Relaxed surfaces of Nd10Bi3Te3 (P-62m)

Miller indices refer to the conventional cell with roughly a = 9.4 Å, c = 6.5 Å. A slab's termination, or an adsorbate's site, needn't be the most stable one. Unless it was free, the lattice is the bulk crystal's, which may come from another functional.

A (0001) slab (6 Bi, 20 Nd and 6 Te atoms), relaxed in RPBE with the first 22 atoms held:
32
Lattice="9.5233 0 0 -4.7616 8.2474 0 0 0 26.9763" pbc="T T F"
Te 3.641 0 6.511
Te -1.821 3.154 6.511
Te 2.941 5.094 6.511
Nd 7.208 0 6.721
Nd 1.157 2.005 6.721
Nd -3.604 6.243 6.721
Nd 4.762 2.749 7.96
Nd 0 5.498 7.96
Nd 2.409 0 9.782
Bi 5.839 0 9.782
Nd -1.204 2.086 9.782
Bi 1.842 3.191 9.782
Bi -2.92 5.057 9.782
Nd 3.557 6.161 9.782
Nd 4.762 2.749 11.421
Nd 0 5.498 11.421
Te 3.659 0 13.055
Nd 7.118 0 13.055
Nd 1.203 2.083 13.055
Te -1.829 3.169 13.055
Te 2.932 5.079 13.055
Nd -3.559 6.164 13.055
Nd 4.762 2.749 14.724
Nd 0 5.498 14.724
Nd 2.447 0 16.049
Nd -1.224 2.119 16.049
Nd 3.538 6.128 16.049
Bi 5.828 0 16.595
Bi 1.848 3.2 16.595
Bi -2.914 5.047 16.595
Nd 4.762 2.749 17.97
Nd 0 5.498 17.97

A (0001) slab (6 Bi, 20 Nd and 6 Te atoms), relaxed in RPBE with the first 18 atoms held:
32
Lattice="9.5233 0 0 -4.7616 8.2474 0 0 0 26.9763" pbc="T T F"
Nd 4.762 2.749 6.53
Nd 0 5.498 6.53
Bi 5.827 0 7.898
Bi 1.848 3.201 7.898
Bi -2.913 5.046 7.898
Nd 2.445 0 8.435
Nd -1.223 2.117 8.435
Nd 3.539 6.13 8.435
Nd 4.762 2.749 9.788
Nd 0 5.498 9.788
Te 3.659 0 11.421
Nd 7.118 0 11.421
Nd 1.203 2.083 11.421
Te -1.829 3.169 11.421
Te 2.932 5.079 11.421
Nd -3.559 6.164 11.421
Nd 4.762 2.749 13.055
Nd 0 5.498 13.055
Nd 2.428 0 14.636
Nd -1.214 2.103 14.636
Nd 3.548 6.145 14.636
Bi 5.83 0 14.693
Bi 1.847 3.199 14.693
Bi -2.915 5.049 14.693
Nd 4.762 2.749 16.504
Nd 0 5.498 16.504
Nd 7.212 0 17.734
Nd 1.156 2.002 17.734
Nd -3.606 6.245 17.734
Te 3.636 0 17.946
Te -1.818 3.149 17.946
Te 2.944 5.098 17.946

A (0001) slab with H added as an adsorbate (6 Bi, 1 H, 20 Nd and 6 Te atoms), relaxed in RPBE with the first 18 atoms held:
33
Lattice="9.5233 0 0 -4.7616 8.2474 0 0 0 26.9763" pbc="T T F"
Nd 4.762 2.749 6.53
Nd 0 5.498 6.53
Bi 5.827 0 7.898
Bi 1.848 3.201 7.898
Bi -2.913 5.046 7.898
Nd 2.445 0 8.435
Nd -1.223 2.117 8.435
Nd 3.539 6.13 8.435
Nd 4.762 2.749 9.788
Nd 0 5.498 9.788
Te 3.659 0 11.421
Nd 7.118 0 11.421
Nd 1.203 2.083 11.421
Te -1.829 3.169 11.421
Te 2.932 5.079 11.421
Nd -3.559 6.164 11.421
Nd 4.762 2.749 13.055
Nd 0 5.498 13.055
Nd 2.431 0 14.626
Nd -1.216 2.106 14.626
Nd 3.546 6.141 14.626
Bi 5.836 0 14.694
Bi 1.844 3.194 14.694
Bi -2.918 5.054 14.694
Nd 4.762 2.748 16.523
Nd 0 5.5 16.523
Nd 7.273 0 17.731
Nd 1.128 1.955 17.733
Nd -3.634 6.293 17.733
Te 3.657 0 17.946
Te -1.83 3.17 17.946
Te 2.932 5.078 17.946
H 0.003 0 18.482

A (0001) slab with H added as an adsorbate (6 Bi, 1 H, 20 Nd and 6 Te atoms), relaxed in RPBE with the first 22 atoms held:
33
Lattice="9.5233 0 0 -4.7616 8.2474 0 0 0 26.9763" pbc="T T F"
Te 3.641 0 6.511
Te -1.821 3.154 6.511
Te 2.941 5.094 6.511
Nd 7.208 0 6.721
Nd 1.157 2.005 6.721
Nd -3.604 6.243 6.721
Nd 4.762 2.749 7.96
Nd 0 5.498 7.96
Nd 2.409 0 9.782
Bi 5.839 0 9.782
Nd -1.204 2.086 9.782
Bi 1.842 3.191 9.782
Bi -2.92 5.057 9.782
Nd 3.557 6.161 9.782
Nd 4.762 2.749 11.421
Nd 0 5.498 11.421
Te 3.659 0 13.055
Nd 7.118 0 13.055
Nd 1.203 2.083 13.055
Te -1.829 3.169 13.055
Te 2.932 5.079 13.055
Nd -3.559 6.164 13.055
Nd 4.761 2.748 14.713
Nd -0.001 5.499 14.713
Nd 2.271 0 16.076
Nd 8.383 1.969 16.079
Nd 3.622 6.279 16.079
Bi 5.747 0 16.587
Bi 1.884 3.265 16.574
Bi 6.645 4.983 16.574
H 9.521 0 16.808
Nd 4.76 2.755 17.959
Nd -0.002 5.493 17.959

A (0001) slab with OH added as an adsorbate (6 Bi, 1 H, 20 Nd, 1 O and 6 Te atoms), relaxed in RPBE with the first 18 atoms held:
34
Lattice="9.5233 0 0 -4.7616 8.2474 0 0 0 26.9763" pbc="T T F"
Nd 4.762 2.749 6.53
Nd 0 5.498 6.53
Bi 5.827 0 7.898
Bi 1.848 3.201 7.898
Bi -2.913 5.046 7.898
Nd 2.445 0 8.435
Nd -1.223 2.117 8.435
Nd 3.539 6.13 8.435
Nd 4.762 2.749 9.788
Nd 0 5.498 9.788
Te 3.659 0 11.421
Nd 7.118 0 11.421
Nd 1.203 2.083 11.421
Te -1.829 3.169 11.421
Te 2.932 5.079 11.421
Nd -3.559 6.164 11.421
Nd 4.762 2.749 13.055
Nd 0 5.498 13.055
Nd 2.428 0 14.658
Bi 5.836 0 14.69
Nd -1.214 2.103 14.658
Bi 1.844 3.193 14.69
Bi -2.918 5.054 14.69
Nd 3.547 6.145 14.658
Nd 4.761 2.749 16.498
Nd 0 5.498 16.498
Nd 7.258 0 17.74
Nd 1.132 1.961 17.74
Nd -3.63 6.286 17.74
Te 3.69 0 17.951
Te -1.846 3.196 17.951
Te 2.916 5.051 17.951
O 0 0 18.86
H -0.001 0 19.833

A (0001) slab with OH added as an adsorbate (6 Bi, 1 H, 20 Nd, 1 O and 6 Te atoms), relaxed in RPBE with the first 22 atoms held:
34
Lattice="9.5233 0 0 -4.7616 8.2474 0 0 0 26.9763" pbc="T T F"
Te 3.641 0 6.511
Te -1.821 3.154 6.511
Te 2.941 5.094 6.511
Nd 7.208 0 6.721
Nd 1.157 2.005 6.721
Nd -3.604 6.243 6.721
Nd 4.762 2.749 7.96
Nd 0 5.498 7.96
Nd 2.409 0 9.782
Bi 5.839 0 9.782
Nd -1.204 2.086 9.782
Bi 1.842 3.191 9.782
Bi -2.92 5.057 9.782
Nd 3.557 6.161 9.782
Nd 4.762 2.749 11.421
Nd 0 5.498 11.421
Te 3.659 0 13.055
Nd 7.118 0 13.055
Nd 1.203 2.083 13.055
Te -1.829 3.169 13.055
Te 2.932 5.079 13.055
Nd -3.559 6.164 13.055
Nd 4.762 2.748 14.699
Nd -0.001 5.499 14.699
Nd 8.387 1.964 16.106
Nd 3.626 6.282 16.107
Nd -2.494 8.247 16.105
Bi 5.7 0 16.568
Bi 1.909 3.306 16.559
Bi -2.852 4.939 16.563
O 4.76 8.247 17.172
Nd 4.759 2.752 17.961
Nd 0.001 5.495 17.961
H 4.76 8.246 18.145

A (0001) slab with N added as an adsorbate (6 Bi, 1 N, 20 Nd and 6 Te atoms), relaxed in RPBE with the first 18 atoms held:
33
Lattice="9.5233 0 0 -4.7616 8.2474 0 0 0 26.9763" pbc="T T F"
Nd 4.762 2.749 6.53
Nd 0 5.498 6.53
Bi 5.827 0 7.898
Bi 1.848 3.201 7.898
Bi -2.913 5.046 7.898
Nd 2.445 0 8.435
Nd -1.223 2.117 8.435
Nd 3.539 6.13 8.435
Nd 4.762 2.749 9.788
Nd 0 5.498 9.788
Te 3.659 0 11.421
Nd 7.118 0 11.421
Nd 1.203 2.083 11.421
Te -1.829 3.169 11.421
Te 2.932 5.079 11.421
Nd -3.559 6.164 11.421
Nd 4.762 2.749 13.055
Nd 0 5.498 13.055
Nd 2.42 0 14.607
Nd -1.21 2.096 14.607
Nd 3.552 6.152 14.607
Bi 5.847 0 14.711
Bi 1.838 3.184 14.711
Bi -2.923 5.064 14.711
Nd 4.762 2.749 16.455
Nd 0 5.498 16.455
Te 3.706 0 17.936
Nd 7.41 0 17.935
Nd 1.056 1.83 17.935
Te -1.853 3.21 17.936
Te 2.908 5.038 17.936
Nd -3.705 6.418 17.935
N 0 0 18.642

A (0001) slab with N added as an adsorbate (6 Bi, 1 N, 20 Nd and 6 Te atoms), relaxed in RPBE with the first 22 atoms held:
33
Lattice="9.5233 0 0 -4.7616 8.2474 0 0 0 26.9763" pbc="T T F"
Te 3.641 0 6.511
Te -1.821 3.154 6.511
Te 2.941 5.094 6.511
Nd 7.208 0 6.721
Nd 1.157 2.005 6.721
Nd -3.604 6.243 6.721
Nd 4.762 2.749 7.96
Nd 0 5.498 7.96
Nd 2.409 0 9.782
Bi 5.839 0 9.782
Nd -1.204 2.086 9.782
Bi 1.842 3.191 9.782
Bi -2.92 5.057 9.782
Nd 3.557 6.161 9.782
Nd 4.762 2.749 11.421
Nd 0 5.498 11.421
Te 3.659 0 13.055
Nd 7.118 0 13.055
Nd 1.203 2.083 13.055
Te -1.829 3.169 13.055
Te 2.932 5.079 13.055
Nd -3.559 6.164 13.055
Nd 4.738 2.782 14.779
Nd 0.04 5.494 14.778
Nd 8.204 2.086 16.049
Nd -2.295 8.147 16.049
Nd 3.604 6.243 16.209
Bi 1.72 2.978 16.328
Bi 5.731 0.084 16.63
Bi -2.792 5.005 16.632
Nd 4.297 3.51 18.269
N 3.079 5.334 18.327
Nd 0.89 5.476 18.268

A (0001) slab (6 Bi, 20 Nd and 6 Te atoms), relaxed in r2SCAN+rVV10 with the first 16 atoms held:
32
Lattice="9.3836 0 0 -4.6918 8.1264 0 0 0 26.7498" pbc="T T F"
Nd 2.382 0 10.968
Bi 5.764 0 10.968
Nd -1.191 2.062 10.968
Bi 1.81 3.135 10.968
Bi -2.882 4.991 10.968
Nd 3.501 6.064 10.968
Nd 4.692 2.709 12.574
Nd 0 5.418 12.574
Te 3.599 0 14.175
Nd 7.005 0 14.175
Nd 1.189 2.06 14.175
Te -1.799 3.117 14.175
Te 2.892 5.01 14.175
Nd -3.503 6.067 14.175
Nd 4.692 2.709 15.776
Nd 0 5.418 15.776
Te 3.599 0 7.755
Te -1.799 3.117 7.755
Te 2.892 5.01 7.755
Nd 7.057 0 7.92
Nd 1.163 2.015 7.92
Nd -3.529 6.112 7.92
Nd 4.692 2.709 9.201
Nd 0 5.418 9.201
Nd 2.417 0 17.128
Nd -1.209 2.094 17.128
Nd 3.483 6.033 17.128
Bi 5.741 0 17.6
Bi 1.821 3.154 17.6
Bi -2.871 4.972 17.6
Nd 4.692 2.709 18.973
Nd 0 5.418 18.973

A (10-10) slab (6 Bi, 20 Nd and 6 Te atoms), relaxed in r2SCAN+rVV10:
32
Lattice="6.4153 0 0 0 9.3836 0 0 0 29.9163" pbc="T T F"
Bi 0 2.837 7.661
Te 3.208 6.555 7.782
Nd 1.597 0.003 8.194
Nd 4.819 0.003 8.194
Nd 3.208 3.538 8.808
Nd 0 5.837 8.777
Te 3.208 1.115 10.879
Nd 0 2.313 10.878
Nd 3.208 7.082 10.91
Bi 0 8.288 10.873
Nd 3.208 3.5 12.968
Nd 0 5.878 12.965
Nd 1.607 9.378 13.601
Nd 4.808 9.378 13.601
Bi 0 2.879 14.024
Te 3.208 6.482 14.012
Te 3.208 1.79 15.905
Bi 0 7.571 15.892
Nd 1.607 4.687 16.315
Nd 4.808 4.687 16.315
Nd 3.208 8.192 16.948
Nd 0 1.187 16.951
Nd 3.208 2.39 19.007
Bi 0 3.596 19.044
Te 3.208 5.806 19.038
Nd 0 7.005 19.038
Nd 0 1.145 21.139
Nd 3.208 8.23 21.108
Nd 1.597 4.695 21.723
Nd 4.819 4.695 21.723
Te 3.208 1.863 22.135
Bi 0 7.529 22.256

A (11-22) slab (12 Bi, 40 Nd and 12 Te atoms), relaxed in r2SCAN+rVV10 with the first 32 atoms held:
64
Lattice="11.3669 0 0 0 16.2528 0 0 0 24.89" pbc="T T F"
Bi 2.736 8.126 10.408
Nd 8.322 6.067 10.474
Nd 8.322 10.186 10.474
Bi 2.127 3.135 10.825
Bi 2.127 13.118 10.825
Nd 1.655 0 11.147
Nd 7.394 0 11.109
Nd 10.208 2.709 11.125
Nd 4.528 5.418 11.129
Nd 4.528 10.835 11.129
Nd 10.208 13.544 11.125
Te 6.916 3.117 11.435
Te 6.916 13.136 11.435
Nd 0.731 6.064 11.779
Te 6.333 8.126 11.834
Nd 0.731 10.189 11.779
Bi 10.23 0 13.056
Nd 4.449 2.06 13.122
Nd 4.449 14.193 13.122
Bi 9.62 4.991 13.472
Bi 9.62 11.261 13.472
Nd 0.654 2.709 13.777
Nd 6.334 5.418 13.772
Nd 3.521 8.126 13.757
Nd 9.148 8.126 13.795
Nd 6.334 10.835 13.772
Nd 0.654 13.544 13.777
Te 3.043 5.01 14.083
Te 3.043 11.243 14.083
Nd 8.224 2.062 14.427
Nd 8.224 14.19 14.427
Te 2.46 0 14.482
Bi 6.614 0 7.759
Nd 0.905 2.134 8.043
Nd 0.905 14.118 8.043
Bi 5.941 4.985 8.105
Bi 5.941 11.268 8.105
Nd 8.272 2.688 8.393
Nd 2.663 5.396 8.395
Nd 2.663 10.856 8.395
Nd 8.272 13.565 8.393
Te 10.763 4.951 8.748
Nd 5.623 8.126 8.699
Te 10.763 11.302 8.748
Nd 11.089 8.126 8.799
Nd 4.623 2.04 9.124
Nd 4.623 14.213 9.124
Te 10.255 0 9.208
Nd 0.594 6.074 15.738
Nd 0.594 10.179 15.738
Bi 6.298 8.126 15.807
Nd 5.322 0 16.11
Nd 11.022 0 16.198
Bi 5.799 3.185 16.273
Bi 5.799 13.068 16.273
Nd 2.498 2.77 16.478
Nd 8.274 5.444 16.495
Nd 8.274 10.809 16.495
Nd 2.498 13.483 16.478
Te 10.601 3.119 16.717
Te 10.601 13.134 16.717
Nd 4.179 5.975 16.845
Nd 4.179 10.278 16.845
Te 9.993 8.126 17.05

A (10-12) slab (12 Bi, 40 Nd and 12 Te atoms), relaxed in r2SCAN+rVV10:
64
Lattice="9.3836 0 0 0 17.4731 0 0 0 26.7729" pbc="T T F"
Bi 6.404 12.676 7.709
Te 7.678 3.914 7.835
Nd 1.131 2.831 8.445
Nd 9.276 6.648 8.355
Nd 3.457 11.894 8.384
Nd 4.746 15.353 8.401
Bi 1.027 9.812 8.705
Te 3.715 1.03 8.814
Nd 7.048 1.171 9.14
Nd 7.141 10.012 9.151
Nd 4.797 4.204 9.256
Nd 9.289 12.986 9.258
Nd 1.234 16.71 9.808
Nd 3.451 8.081 9.944
Bi 6.441 7.019 9.967
Te 7.615 15.708 10.055
Bi 1.862 5.256 10.536
Te 2.859 13.997 10.68
Nd 8.2 4.296 11.17
Nd 5.849 12.994 11.162
Nd 9.371 7.955 11.365
Nd 4.737 16.677 11.385
Nd 2.388 2.387 11.933
Bi 5.742 2.365 11.898
Nd 2.281 11.106 11.877
Te 8.322 11.095 11.909
Nd 4.669 5.469 12.365
Nd 0.008 14.183 12.364
Nd 8.212 0.482 12.716
Nd 5.882 9.187 12.715
Bi 1.846 16.905 13.049
Te 2.853 8.192 13.108
Te 7.545 6.433 13.665
Bi 6.538 15.193 13.724
Nd 1.19 5.438 14.058
Nd 3.52 14.143 14.057
Nd 4.7 0.442 14.409
Nd 9.361 9.156 14.407
Nd 7.079 12.238 14.84
Te 3.63 3.53 14.864
Nd 6.972 3.519 14.896
Bi 1.05 12.26 14.875
Nd 4.679 6.67 15.408
Nd 0.045 15.421 15.387
Nd 1.157 1.631 15.611
Nd 3.509 10.329 15.603
Te 7.551 0.628 16.093
Bi 6.554 9.369 16.237
Te 2.923 16.39 16.718
Nd 8.143 6.544 16.829
Bi 1.749 7.606 16.806
Nd 5.926 15.388 16.965
Nd 4.597 1.639 17.515
Nd 0.105 10.421 17.517
Nd 2.449 4.613 17.622
Nd 2.356 13.454 17.633
Te 8.406 13.595 17.959
Bi 5.719 4.813 18.068
Nd 5.823 11.794 18.328
Nd 8.149 2.731 18.389
Nd 4.584 7.977 18.418
Nd 0.054 16.745 18.372
Te 2.986 10.711 18.938
Bi 1.713 1.949 19.064

A (10-11) slab (18 Bi, 60 Nd and 18 Te atoms), relaxed in r2SCAN+rVV10:
96
Lattice="9.3836 0 0 0 20.7069 0 0 0 30.626" pbc="T T F"
Bi 5.739 20.413 7.659
Nd 2.659 0.234 8.056
Nd 9.212 6.92 8.167
Nd 4.548 17.391 8.152
Te 7.586 4.272 8.373
Te 2.922 14.645 8.385
Nd 3.446 8.944 9.249
Nd 1.006 3.411 9.35
Nd 5.737 13.745 9.316
Nd 8.157 19.216 9.264
Bi 6.487 7.978 9.545
Nd 4.768 5.045 9.642
Bi 1.785 18.287 9.611
Nd 0.091 15.351 9.714
Nd 6.852 1.838 10.144
Te 8.364 12.304 10.272
Te 3.62 2.01 10.429
Nd 2.332 12.336 10.381
Nd 0.06 9.221 10.63
Bi 6.541 16.683 10.645
Bi 1.868 6.376 10.656
Nd 4.692 19.52 10.751
Nd 8.202 5.605 11.487
Nd 3.475 15.97 11.494
Nd 1.188 0.343 11.604
Nd 5.915 10.7 11.555
Te 7.562 20.242 12.243
Nd 4.716 7.114 12.307
Te 2.909 9.878 12.269
Nd 9.374 17.46 12.34
Bi 5.754 3.98 12.722
Nd 2.38 4.017 12.827
Bi 1.067 14.354 12.797
Nd 7.091 14.351 12.808
Nd 0.031 11.192 13.211
Nd 4.689 0.842 13.259
Te 7.611 8.382 13.342
Te 2.894 18.724 13.382
Nd 8.19 2.376 14.04
Nd 1.209 7.573 14.028
Nd 5.895 17.902 14.025
Nd 3.518 12.743 14.109
Bi 1.811 1.527 14.742
Bi 6.522 11.866 14.723
Nd 4.712 9.08 14.898
Nd 0.01 19.42 14.918
Te 3.623 5.971 15.303
Nd 7.004 5.964 15.289
Nd 2.312 16.315 15.337
Te 8.315 16.307 15.323
Nd 4.702 2.858 15.708
Nd 0.02 13.198 15.728
Bi 6.503 0.045 15.884
Bi 1.83 10.413 15.903
Nd 8.209 9.536 16.517
Nd 1.203 4.376 16.601
Nd 5.9 14.706 16.598
Nd 3.498 19.903 16.586
Te 7.586 3.554 17.244
Te 2.919 13.897 17.284
Nd 9.381 0.73 17.367
Nd 4.722 11.087 17.415
Nd 2.4 7.928 17.818
Bi 5.759 7.925 17.829
Nd 7.072 18.262 17.799
Bi 1.062 18.299 17.904
Nd 4.682 4.818 18.286
Nd 0.024 15.165 18.319
Te 2.87 2.037 18.383
Te 7.6 12.4 18.357
Nd 5.88 1.229 19.022
Nd 8.167 6.308 19.132
Nd 1.223 11.578 19.071
Nd 3.51 16.674 19.139
Nd 0 2.759 19.875
Bi 1.849 5.596 19.981
Nd 4.752 13.057 19.996
Bi 6.56 15.903 19.97
Nd 7.024 9.943 20.245
Te 8.312 20.268 20.197
Te 3.672 9.975 20.354
Nd 2.161 20.44 20.482
Nd 4.783 6.928 20.912
Bi 6.477 3.991 21.015
Nd 0.077 17.233 20.984
Bi 1.795 14.301 21.081
Nd 1.045 8.533 21.31
Nd 5.698 18.867 21.276
Nd 3.465 3.062 21.362
Nd 8.138 13.335 21.377
Te 7.614 7.633 22.241
Te 2.894 18.006 22.253
Nd 9.24 4.887 22.474
Nd 4.52 15.358 22.459
Nd 7.351 1.338 22.57
Bi 1.047 1.866 22.967

A (11-21) slab (9 Bi, 30 Nd and 9 Te atoms), relaxed in r2SCAN+rVV10 with the first 16 atoms held:
48
Lattice="11.3669 0 0 -0.2525 11.3641 0 0 0 25.9739" pbc="T T F"
Nd 2.54 2.597 11.547
Te 4.529 0.173 12.015
Te 0.072 4.531 12.015
Bi 4.862 4.972 12.439
Nd 8.148 4.457 12.522
Nd 4.275 8.245 12.522
Te 7.566 7.736 12.585
Bi 8.126 1.17 13.034
Bi 0.989 8.15 13.034
Nd 9.879 10.101 13.496
Nd 5.334 2.504 14.399
Nd 10.961 2.531 14.427
Nd 2.385 5.389 14.399
Nd 9.955 6.305 14.412
Nd 6.082 10.093 14.412
Nd 2.287 11.015 14.427
Nd 9.929 10.152 8.194
Te 7.726 0.748 8.316
Te 0.576 7.74 8.316
Bi 1.111 1.136 8.533
Nd 4.381 0.679 8.656
Nd 0.581 4.395 8.656
Te 3.921 4.009 8.807
Bi 8.757 4.518 9.246
Bi 4.323 8.855 9.246
Nd 6.252 6.393 9.765
Nd 10.106 1.742 10.581
Nd 6.31 2.62 10.551
Nd 2.479 6.366 10.551
Nd 1.517 10.142 10.581
Nd 10.03 7.265 10.703
Nd 7.041 10.189 10.703
Nd 6.126 6.263 15.305
Te 8.146 3.84 15.746
Te 3.658 8.229 15.746
Nd 8.281 0.533 16.284
Nd 0.349 8.291 16.284
Bi 8.427 8.616 16.293
Te 0.232 0.237 16.639
Nd 2.541 2.598 16.948
Bi 5.023 0.498 16.966
Bi 0.386 5.033 16.966
Nd 8.753 5.976 18.038
Nd 5.78 8.883 18.038
Nd 6.103 3.439 18.108
Nd 3.303 6.178 18.108
Nd 9.918 2.67 18.156
Nd 2.449 9.975 18.156

A (21-32) slab (15 Bi, 50 Nd and 15 Te atoms), relaxed in r2SCAN+rVV10 with the first 29 atoms held:
80
Lattice="11.3669 0 0 4.1256 19.3995 0 0 0 25.9292" pbc="T T F"
Te 7.674 18.648 11.012
Nd 5.109 7.878 11.3
Nd 8.982 12.676 11.334
Bi 10.987 15.152 11.356
Nd 8.906 8.774 11.491
Nd 10.965 18.476 11.495
Bi 14.251 18.997 11.514
Te 7.421 2.281 12.197
Nd 10.713 2.792 12.235
Nd 12.779 12.489 12.231
Te 10.711 6.12 12.38
Nd 12.7 8.588 12.394
Nd 5.207 13.391 12.425
Bi 2.631 2.599 12.719
Nd 8.152 16.216 12.988
Nd 13.779 16.195 12.955
Te 3.801 10.394 13.231
Nd 5.361 19.023 13.518
Nd 5.109 4.422 13.552
Bi 7.114 6.898 13.575
Nd 5.032 0.52 13.71
Nd 7.092 10.222 13.714
Bi 10.378 10.743 13.732
Nd 8.906 4.235 14.449
Te 7.674 13.426 14.415
Nd 10.965 13.938 14.453
Nd 8.827 0.334 14.613
Nd 1.334 5.137 14.644
Te 10.964 17.265 14.598
Nd 5.242 9.59 7.785
Nd 7.187 19.192 7.8
Te 4.002 18.655 7.85
Te 3.036 3.086 8.019
Nd 8.629 10.624 8.193
Bi 10.401 18.951 8.228
Nd 5.081 5.46 8.347
Nd 6.069 13.345 8.577
Nd 11.71 13.412 8.712
Te 7.507 7.521 8.791
Bi 10.632 4.023 9.122
Bi 2.76 7.769 9.097
Nd 8.892 16.054 9.133
Nd 12.892 16.977 9.097
Nd 8.725 1.47 9.162
Nd 10.858 7.283 9.217
Nd 1.127 1.363 9.967
Te 11.244 10.546 9.992
Nd 3.147 10.975 9.984
Te 3.215 14.303 10.07
Nd 4.993 2.15 10.23
Nd 5.271 16.752 10.275
Bi 6.433 10.87 10.55
Nd 2.076 5.045 10.68
Nd 7.92 5.077 10.789
Bi 14.288 13.744 14.968
Nd 9.89 7.915 15.148
Nd 4.328 8.004 15.259
Te 11.345 2.124 15.384
Nd 12.847 10.833 15.729
Nd 5.35 15.658 15.692
Nd 3.27 2.077 15.93
Bi 6.546 2.489 16.039
Nd 5.328 11.648 15.982
Bi 7.392 18.143 15.958
Te 3.685 5.255 16.726
Nd 6.947 5.762 16.744
Te 7.195 9.015 16.737
Nd 9.056 11.582 16.79
Nd 9.087 15.424 16.83
Nd 13.006 16.348 16.817
Nd 10.362 18.935 17.224
Bi 10.252 5.5 17.259
Nd 4.45 19.041 17.324
Nd 12.782 7.524 17.592
Te 11.538 13.405 17.641
Nd 9.236 2.357 17.754
Bi 3.453 9.897 18.024
Nd 1.159 3.358 18.095
Bi 6.621 13.725 18.142
Nd 3.429 13.146 18.239

A (21-31) slab (12 Bi, 40 Nd and 12 Te atoms), relaxed in r2SCAN+rVV10 with the first 28 atoms held:
64
Lattice="11.3669 0 0 3.3682 15.5348 0 0 0 25.8553" pbc="T T F"
Nd 2.638 6.165 10.826
Nd 8.148 12.992 11.079
Te 11.439 12.513 11.264
Nd 5.587 3.368 11.529
Nd 11.214 3.401 11.549
Nd 6.413 7.276 11.51
Te 3.946 9.266 11.492
Bi 4.862 13.024 11.599
Nd 13.752 15.029 11.571
Bi 8.735 9.796 11.796
Nd 12.021 9.318 12.002
Nd 2.792 0.607 12.251
Nd 9.955 15.244 12.462
Te 8.402 5.039 12.555
Bi 11.999 6.255 13.301
Nd 13.828 11.57 13.385
Nd 6.258 10.679 13.596
Nd 8.401 1.97 13.849
Te 0.325 1.492 14.034
Nd 2.638 4.007 14.341
Nd 3.468 7.914 14.319
Nd 9.207 7.882 14.299
Nd 10.033 11.789 14.281
Te 7.566 13.78 14.263
Bi 5.115 2.003 14.369
Bi 12.356 14.31 14.566
Nd 4.275 13.831 14.773
Nd 6.413 5.121 15.022
Bi 8.165 12.778 7.745
Nd 6.532 2.263 7.86
Nd 10.446 1.472 8.157
Nd 4.475 8.139 8.347
Te 7.768 8.072 8.509
Te 11.468 4.599 8.651
Nd 5.467 14.464 8.714
Nd 10.836 14.459 8.746
Bi 4.974 5.023 8.838
Bi 12.661 8.598 8.769
Nd 10.078 10.493 8.904
Nd 2.576 2.71 9.057
Nd 8.272 4.85 9.134
Nd 2.641 11.6 9.522
Nd 6.302 10.811 9.594
Te 4.783 0.547 9.87
Bi 8.374 1.762 10.515
Nd 10.205 7.042 10.513
Nd 10.225 4.231 15.338
Te 12.01 9.555 15.321
Bi 4.253 10.738 16.04
Nd 2.784 0.448 16.269
Nd 9.754 15.159 16.345
Nd 12.167 6.39 16.691
Nd 6.468 8.567 16.836
Nd 10.35 0.805 16.922
Te 4.074 6.243 16.906
Te 7.747 2.617 17.016
Nd 12.912 12.328 17.112
Nd 6.995 12.394 17.119
Bi 8.905 6.608 17.242
Bi 1.287 3.169 17.414
Nd 4.535 3.166 17.516
Nd 9.921 9.769 17.667
Nd 2.379 8.988 17.956
Te 4.203 14.078 18.023

A (10-11) slab (9 Bi, 30 Nd and 9 Te atoms), relaxed in r2SCAN+rVV10 with the first 20 atoms held:
48
Lattice="9.3836 0 0 4.6918 10.3535 0 0 0 29.9712" pbc="T T F"
Nd 10.573 4.346 12.141
Nd 8.193 9.569 12.104
Te 7.584 3.516 12.795
Nd 9.384 0.718 12.965
Bi 5.764 7.95 13.382
Nd 11.765 7.95 13.382
Nd 4.692 4.828 13.799
Te 2.892 2.03 13.968
Nd 5.881 1.201 14.623
Nd 8.193 6.331 14.66
Bi 11.194 5.49 15.324
Nd 9.384 2.702 15.478
Nd 7.005 9.938 15.9
Te 12.982 9.938 15.9
Nd 4.692 6.82 16.322
Bi 6.502 4.032 16.475
Nd 3.501 3.191 17.139
Nd 10.573 8.321 17.176
Te 7.584 7.491 17.831
Nd 9.384 4.694 18
Te 12.201 9.707 7.842
Nd 4.609 6.982 7.933
Bi 5.621 3.861 8.234
Nd 2.37 4.216 8.598
Nd 4.679 0.672 8.66
Te 7.53 8.351 8.944
Nd 8.075 2.326 9.649
Nd 10.518 7.535 9.692
Bi 1.78 1.567 10.239
Nd 4.715 9.095 10.431
Nd 6.987 5.884 10.8
Te 3.63 6.01 10.923
Nd 4.666 2.836 11.279
Bi 6.477 0.066 11.464
Bi 1.056 1.547 18.4
Nd 7.067 1.561 18.413
Nd 4.673 8.794 18.859
Te 2.871 6.028 18.952
Nd 5.908 5.229 19.612
Nd 8.228 10.299 19.613
Nd 9.393 6.762 20.681
Bi 11.269 9.536 20.665
Nd 2.237 3.57 20.826
Te 8.264 3.582 20.957
Nd 9.53 0.565 21.407
Bi 6.498 8.092 21.593
Nd 5.504 2.186 21.798
Nd 3.613 6.855 21.925
